Relaxed structures from a DFT study of a regular In-O bond near the interface of amorphous Al2O3 on amorphous InGaZn4O7

They can include metastable forms and reference structures, such as a clean host or a free molecule. Learned potentials proposed many of the starting structures, and made any amorphous part.

A reaction's end (Al52Ga11H2In11O155Zn44), relaxed in HSE06:
275
Lattice="11 0 0 0 11 0 0 0 25.5228" pbc="T T T"
Al 3.619 1.348 0.034
Zn 3.583 4.419 0.006
Zn 0.529 1.328 0.152
O 5.516 3.885 0.162
O 8.558 7.766 0.162
Al 10.659 4.598 0.323
Zn 2.234 6.991 0.355
Zn 10.512 7.913 0.415
Zn 5.085 8.638 0.36
Ga 6.641 0.501 0.493
O 6.999 9.732 0.561
In 7.562 5.832 0.66
O 3.197 8.855 0.763
H 1.703 3.285 1.26
Zn 8.622 2.288 1.417
O 3.006 5.639 1.407
O 6.005 7.209 1.412
O 3.988 1.814 1.706
O 10.442 1.554 1.821
H 2.224 3.111 1.767
O 6.88 1.355 2.102
O 7.771 3.976 2.052
O 10.82 4.498 2.117
O 0.868 7.602 2.087
In 7.748 8.458 2.099
In 5.731 3.191 2.266
Zn 4.466 6.52 2.38
O 8.634 6.59 2.543
Zn 1.36 5.698 2.553
Zn 2.373 8.89 2.606
Zn 10.732 10.895 2.79
O 9.546 9.359 2.934
O 1.693 10.672 3.048
Ga 3.079 0.934 3.076
Zn 0.34 2.784 3.168
O 4.862 4.861 3.305
Zn 10.496 7.699 3.538
In 8.953 4.824 3.617
O 3.801 7.911 3.621
O 6.968 9.582 3.63
Zn 6.324 0.643 3.86
O 2.197 2.4 3.869
O 4.425 10.994 3.867
O 5.57 2.537 4.362
O 1.962 5.449 4.429
Zn 5.299 8.938 4.44
Ga 8.65 10.002 4.584
O 10.222 3.391 4.687
In 3.443 3.848 4.66
O 10.285 0.153 4.779
Zn 5.768 5.701 4.824
O 0.928 8.37 4.866
O 9.971 6.298 5.007
Zn 2.612 7.305 5.074
Zn 1.027 10.317 5.192
O 7.594 5.008 5.269
O 7.687 0.413 5.36
O 6.351 7.354 5.551
In 0.393 4.828 5.733
Zn 4.271 0.451 5.752
O 8.932 8.614 5.759
Zn 9.43 1.532 5.94
Ga 8.128 6.852 5.895
O 4.655 4.635 6.09
O 2.415 0.207 6.22
In 6.464 3.214 6.184
O 5.112 9.727 6.207
In 10.742 7.931 6.594
O 1.817 3.587 6.678
O 3.246 7.721 6.847
Zn 6.651 10.796 6.92
O 5.386 1.452 7.03
Zn 1.53 1.66 7.029
O 8.2 2.45 7.149
Zn 5.322 8.113 7.225
O 0.565 6.155 7.417
O 0.735 9.456 7.5
Zn 2.76 9.575 7.468
O 10.714 1.47 7.6
O 8.742 6.907 7.719
Zn 4.696 5.111 7.979
O 6.269 4.041 8.19
Zn 2.329 6.783 8.241
Ga 1.98 3.832 8.534
O 5.609 6.755 8.54
O 6.789 9.659 8.467
Zn 4.245 1.178 8.586
Zn 9.711 2.857 8.554
Zn 0.046 10.831 8.653
Zn 7.002 2.363 8.807
Zn 7.321 5.63 8.835
O 2.568 2.119 8.901
O 3.843 10.296 8.927
Zn 10.259 5.719 8.961
O 3.125 5.121 9.118
In 8.346 8.512 9.137
O 8.799 4.469 9.349
O 0.407 4.012 9.43
O 9.516 10.126 9.71
O 5.692 1.407 9.94
O 2.367 7.739 9.86
O 8.569 2.044 10.085
Zn 5.717 10.241 10.1
O 10.462 7.125 10.273
O 1.183 10.967 10.261
O 7.551 7.094 10.413
Zn 5.542 7.279 10.403
In 2.859 9.613 10.697
Ga 8.573 0.373 10.831
In 2.152 1.692 10.986
Ga 8.431 3.68 11.114
Ga 1.101 7.264 11.07
Zn 3.479 5.106 11.239
O 4.772 8.844 11.246
Ga 5.411 2.471 11.402
O 6.613 3.892 11.365
Zn 0.413 4.402 11.396
Zn 10.796 9.975 11.405
O 7.181 10.399 11.389
O 3.71 3.182 11.502
Zn 8.992 6.959 11.734
O 3.488 0.316 11.825
O 9.605 4.935 11.852
O 4.954 6.145 11.95
O 1.208 8.813 12.048
O 1.716 5.772 12.057
O 9.802 0.429 12.177
O 0.735 2.657 12.162
O 9.415 8.652 12.658
Zn 6.476 5.298 12.787
O 8.468 2.638 12.899
Zn 4.74 7.853 12.985
Zn 7.757 9.588 13.038
O 5.632 1.636 13.142
Ga 10.195 1.976 13.129
Al 4.119 0.539 13.426
O 8.003 6.24 13.62
Zn 0.032 8.585 13.699
Zn 9.67 5.289 13.805
O 3.016 7.54 13.89
Al 2.016 6.078 14.041
Ga 7.12 2.422 14.121
Zn 4.312 3.256 14.089
O 6.346 8.333 14.11
Zn 1.568 2.7 14.157
O 2.733 4.437 14.24
O 0.234 6.676 14.242
O 3.187 1.667 14.289
O 6.188 4.068 14.347
O 4.231 9.993 14.346
O 0.195 1.256 14.435
O 10.55 3.746 14.402
O 7.218 10.643 14.621
O 1.245 9.638 14.849
Al 7.569 7.319 14.979
Al 2.861 8.928 14.953
Al 5.795 9.767 15.259
Al 0.371 0.009 15.57
O 7.801 1.891 15.775
O 9.035 7.834 15.852
Al 8.129 0.184 15.992
O 4.346 5.692 16.018
O 1.83 6.014 15.999
O 9.718 10.428 15.97
Al 10.767 3.786 16.118
Al 5.896 4.779 16.062
Al 0.198 6.714 16.064
O 4.59 3.247 16.167
Al 2.967 4.439 16.154
O 6.81 6.379 16.234
O 1.498 3.265 16.269
O 5.33 0.167 16.562
O 10.107 5.43 16.595
O 3.181 8.417 16.597
O 6.356 8.902 16.705
O 7.397 4.163 16.98
Al 9.73 8.968 16.973
O 0.909 0.549 17.071
Al 4.84 1.785 17.118
O 0.331 8.195 17.072
O 9.85 2.888 17.25
Al 3.503 6.495 17.408
Al 1.619 2.009 17.539
Al 7.963 2.545 17.526
Al 8.548 5.373 17.543
O 7.735 0.009 17.733
Al 6.414 7.459 17.795
Al 1.921 8.655 17.834
O 3.286 1.538 17.947
O 3.067 4.731 17.938
Al 6.079 10.246 17.979
O 6.168 2.343 18.209
O 5.015 6.567 18.439
O 7.776 6.602 18.567
O 2.413 7.198 18.628
O 9.483 9.435 18.671
O 2.213 10.037 18.842
O 1.091 2.948 18.931
O 8.789 1.902 19.085
Al 10.194 3.08 19.103
O 9.164 4.581 19.099
O 5.983 8.823 19.081
Al 8.937 0.142 19.237
O 5.084 0.134 19.324
Al 3.325 0.341 19.25
Al 2.505 4.19 19.491
Al 5.736 3.104 19.718
O 3.942 3.114 20.108
O 6.445 4.698 20.052
O 1.133 5.298 20.072
Al 8.174 5.633 20.148
Al 5.184 5.936 20.078
Al 10.002 8.51 20.065
O 0.727 8.415 20.151
O 10.67 0.256 20.262
Al 2.024 6.962 20.334
Al 1.175 10.149 20.421
O 9.328 7.003 20.465
O 3.565 5.582 20.638
Al 5.042 8.645 20.568
O 7.754 10.813 20.555
O 2.44 0.425 20.786
Al 6.103 0.348 20.856
O 10.526 3.031 20.942
O 3.313 8.335 20.976
O 5.905 2.072 21.142
O 5.849 7.159 21.19
Al 0.562 4.366 21.421
O 9.516 9.193 21.644
Al 10.744 1.43 21.665
O 5.299 9.989 21.655
Al 4.263 2.633 21.843
O 2.178 3.767 22.039
O 8.358 5.556 22.017
O 1.832 6.643 22.137
Al 9.021 7.302 22.186
Al 8.405 10.493 22.222
O 0.943 10.083 22.357
O 9.236 1.132 22.523
Al 3.277 5.337 22.501
Al 2.348 0.324 22.575
Al 2.976 8.069 22.743
O 3.96 1.149 22.759
O 4.711 4.082 22.817
O 1.065 1.62 22.931
O 6.838 0.327 22.987
O 10.773 4.831 22.95
O 7.627 7.935 23.005
Al 5.97 7.217 23.079
O 4.206 6.826 23.16
Al 8.946 4.593 23.329
O 10.431 7.5 23.268
O 7.553 3.382 23.393
Al 10.611 9.313 23.361
Al 5.066 10.569 23.376
Al 7.898 1.663 23.542
O 3.254 9.85 23.475
Al 0.812 6.36 23.645
Al 1.648 3.267 23.764
O 8.96 9.95 23.887
Al 6.042 4.218 23.997
O 2.272 5.092 24.08
O 5.749 8.869 24.079
O 6.527 5.88 24.21
O 1.93 7.877 24.209
Al 7.695 8.893 24.544
O 3.023 2.739 24.75
Al 2.115 9.582 24.99
O 5.047 0.416 25.069
O 0.366 3.175 25.071
O 9.057 4.759 25.108
O 0.293 9.549 25.073
O 8.015 1.476 25.265
O 0.339 6.156 25.413
O 2.167 0.331 25.485

A reaction's end (Al52Ga11H2In11O155Zn44), relaxed in HSE06:
275
Lattice="11 0 0 0 11 0 0 0 25.5228" pbc="T T T"
Zn 0.543 1.321 0.066
O 5.848 4.072 0.163
O 8.572 7.732 0.15
Al 10.654 4.602 0.338
Zn 5.024 8.707 0.345
Ga 6.613 0.478 0.472
Zn 3.869 4.179 0.47
Zn 10.55 7.848 0.496
In 7.474 5.822 0.553
O 7.035 9.729 0.552
O 3.158 8.978 0.722
O 3.35 1.198 1.342
O 5.934 7.264 1.3
Zn 8.694 2.149 1.391
O 3.075 5.667 1.431
H 3.653 2.104 1.562
O 10.526 1.466 1.768
H 4.179 3.252 1.993
O 6.749 1.337 2.071
O 10.903 4.491 2.11
In 7.704 8.395 2.091
O 8.009 3.739 2.208
O 0.758 7.57 2.169
In 5.996 3.346 2.421
Zn 4.513 6.609 2.414
Zn 1.391 5.742 2.518
O 8.327 6.422 2.476
Zn 2.314 8.781 2.494
Zn 10.665 10.835 2.8
O 9.487 9.292 2.966
Ga 2.898 0.756 3.106
Zn 0.374 2.802 3.111
O 1.575 10.499 3.139
O 5.048 5.047 3.402
O 3.771 7.964 3.625
O 6.919 9.549 3.626
O 2.256 2.42 3.693
In 8.991 4.834 3.671
Zn 10.562 7.772 3.695
Zn 6.305 0.632 3.837
O 4.394 0.069 3.855
O 5.584 2.583 4.407
O 2.038 5.435 4.397
In 3.567 3.861 4.513
Zn 5.233 9.002 4.463
Ga 8.594 9.974 4.597
O 10.29 3.376 4.69
O 10.232 0.132 4.785
Zn 5.785 5.82 4.984
O 9.993 6.28 4.968
O 0.946 8.331 5.008
Zn 2.641 7.297 5.097
Zn 0.965 10.287 5.274
O 7.632 0.396 5.351
O 7.625 5.051 5.363
Zn 4.261 0.558 5.737
In 0.464 4.84 5.705
O 6.406 7.447 5.68
O 8.989 8.601 5.753
Zn 9.429 1.541 5.929
Ga 8.171 6.868 5.951
O 4.639 4.632 6.103
O 2.404 0.262 6.175
In 6.468 3.263 6.225
O 5.007 9.78 6.225
O 1.81 3.589 6.707
In 10.753 7.945 6.731
O 3.294 7.713 6.868
Zn 6.597 10.815 6.918
Zn 1.514 1.683 7.022
O 5.381 1.482 7.055
O 8.194 2.442 7.149
Zn 5.375 8.175 7.294
O 0.597 6.14 7.429
Zn 2.848 9.606 7.399
O 0.785 9.518 7.504
O 10.703 1.479 7.603
O 8.842 6.97 7.758
Zn 4.674 5.112 7.986
O 6.248 4.037 8.235
Zn 2.36 6.792 8.25
O 6.74 9.61 8.43
Zn 9.705 2.87 8.55
Ga 1.96 3.844 8.547
Zn 4.229 1.208 8.603
O 5.608 6.74 8.573
Zn 0.066 10.862 8.67
Zn 6.998 2.354 8.812
O 2.557 2.133 8.932
Zn 7.283 5.618 8.912
O 3.846 10.318 8.935
Zn 10.259 5.723 8.968
O 3.117 5.119 9.148
In 8.324 8.535 9.185
O 0.389 4.014 9.448
O 8.788 4.481 9.351
O 9.518 10.143 9.696
O 2.367 7.743 9.871
O 5.691 1.405 9.954
O 8.565 2.052 10.087
Zn 5.687 10.249 10.095
O 10.464 7.127 10.286
O 1.171 10.981 10.29
O 7.539 7.095 10.437
Zn 5.519 7.285 10.423
In 2.843 9.624 10.69
Ga 8.575 0.38 10.826
In 2.149 1.705 11.006
Ga 8.428 3.684 11.12
Ga 1.101 7.269 11.079
Zn 3.473 5.112 11.241
O 4.756 8.854 11.253
O 7.202 10.347 11.331
Ga 5.413 2.482 11.405
O 6.61 3.908 11.361
Zn 0.407 4.412 11.406
Zn 10.787 9.983 11.422
O 3.716 3.193 11.543
Zn 8.996 6.957 11.743
O 3.488 0.322 11.821
O 9.598 4.939 11.861
O 4.942 6.151 11.966
O 1.711 5.779 12.07
O 1.203 8.819 12.053
O 9.78 0.433 12.19
O 0.725 2.666 12.17
O 9.412 8.658 12.656
Zn 6.472 5.31 12.788
O 8.452 2.643 12.897
Zn 4.723 7.864 12.992
Zn 7.749 9.591 13.024
O 5.634 1.629 13.134
Ga 10.181 1.989 13.135
Al 4.115 0.545 13.421
O 7.999 6.25 13.622
Zn 0.025 8.58 13.7
Zn 9.664 5.298 13.816
O 3.007 7.551 13.902
Al 2.011 6.087 14.043
Ga 7.105 2.426 14.122
Zn 4.296 3.269 14.059
O 6.341 8.343 14.099
Zn 1.558 2.701 14.159
O 2.715 4.442 14.243
O 3.181 1.675 14.281
O 6.169 4.07 14.335
O 0.229 6.677 14.255
O 4.222 10.001 14.343
O 0.187 1.262 14.432
O 10.531 3.743 14.398
O 7.212 10.655 14.602
O 1.233 9.642 14.835
Al 7.561 7.333 14.975
Al 2.85 8.943 14.959
Al 5.789 9.781 15.245
Al 0.361 0.007 15.556
O 7.777 1.898 15.776
O 9.023 7.844 15.855
Al 8.118 0.195 15.98
O 4.341 5.7 15.997
O 1.837 6.03 16.008
O 9.705 10.438 15.954
Al 10.751 3.781 16.114
Al 2.967 4.434 16.143
Al 5.88 4.777 16.051
Al 0.199 6.721 16.079
O 4.578 3.247 16.163
O 6.818 6.373 16.228
O 1.486 3.261 16.265
O 5.326 0.183 16.553
O 10.093 5.432 16.581
O 3.163 8.45 16.609
O 6.349 8.911 16.682
O 7.369 4.154 16.968
Al 9.725 8.984 16.963
O 0.919 0.522 17.057
Al 4.826 1.792 17.129
O 0.324 8.214 17.072
O 9.834 2.873 17.235
Al 3.47 6.514 17.371
Al 1.612 1.989 17.527
Al 7.934 2.545 17.537
Al 8.508 5.388 17.507
O 7.726 0.024 17.721
Al 6.396 7.471 17.778
O 3.068 4.737 17.917
Al 1.907 8.697 17.862
O 3.276 1.538 17.964
Al 6.07 10.262 17.965
O 6.141 2.347 18.243
O 4.985 6.592 18.415
O 7.734 6.593 18.561
O 2.373 7.196 18.597
O 9.485 9.46 18.658
O 1.076 2.938 18.911
O 2.217 10.076 18.887
O 5.994 8.834 19.05
O 8.777 1.908 19.087
Al 10.177 3.094 19.076
O 9.143 4.587 19.055
Al 8.93 0.149 19.229
O 5.08 0.131 19.326
Al 3.323 0.38 19.317
Al 2.491 4.177 19.443
Al 5.675 3.082 19.767
Al 5.181 5.934 20.04
Al 10.02 8.531 20.043
O 3.871 3.091 20.102
O 6.417 4.672 20.056
O 1.144 5.264 20.067
Al 8.177 5.634 20.12
O 0.742 8.436 20.144
O 10.688 0.269 20.272
Al 2.028 6.948 20.303
O 9.327 7.023 20.408
Al 5.036 8.643 20.513
Al 1.195 10.166 20.474
O 7.747 10.816 20.541
O 3.573 5.575 20.62
Al 6.098 0.343 20.862
O 2.483 0.418 20.899
O 10.491 3.062 20.904
O 3.322 8.311 20.909
O 5.856 7.164 21.14
O 5.755 2.032 21.199
Al 0.598 4.316 21.414
Al 10.691 1.472 21.641
O 9.532 9.199 21.62
O 5.291 9.971 21.627
Al 4.084 2.663 21.881
O 8.4 5.561 21.976
O 2.245 3.747 22.071
O 1.826 6.647 22.087
Al 9.015 7.317 22.128
Al 8.401 10.465 22.209
O 0.926 10.058 22.413
O 9.2 1.122 22.493
Al 3.302 5.354 22.49
Al 2.209 0.343 22.736
Al 2.987 8.063 22.672
O 4.705 4.086 22.82
O 0.97 1.733 22.881
O 10.8 4.798 22.934
O 7.637 8.009 22.925
O 6.829 0.291 22.957
O 3.783 1.268 23.008
Al 5.992 7.242 23.007
O 4.221 6.837 23.128
O 10.403 7.481 23.229
O 7.579 3.373 23.325
Al 8.961 4.594 23.305
Al 10.588 9.286 23.396
O 3.342 9.745 23.405
Al 5.133 10.396 23.368
Al 7.877 1.647 23.518
Al 0.762 6.356 23.577
Al 1.656 3.379 23.831
Al 6.096 4.261 23.905
O 8.969 9.956 23.887
O 2.247 5.161 24.038
O 6.603 5.915 24.048
O 1.932 7.839 24.148
O 5.793 8.818 24.085
Al 7.726 8.87 24.547
O 2.016 0.311 24.788
O 3.039 2.878 24.887
Al 2.082 9.482 24.897
O 5.069 0.335 24.99
Al 3.541 1.224 24.983
O 0.392 3.192 25.114
O 9.054 4.746 25.092
O 0.277 9.452 25.111
O 7.986 1.459 25.244
O 0.353 6.139 25.384
Zn 2.444 6.606 25.49
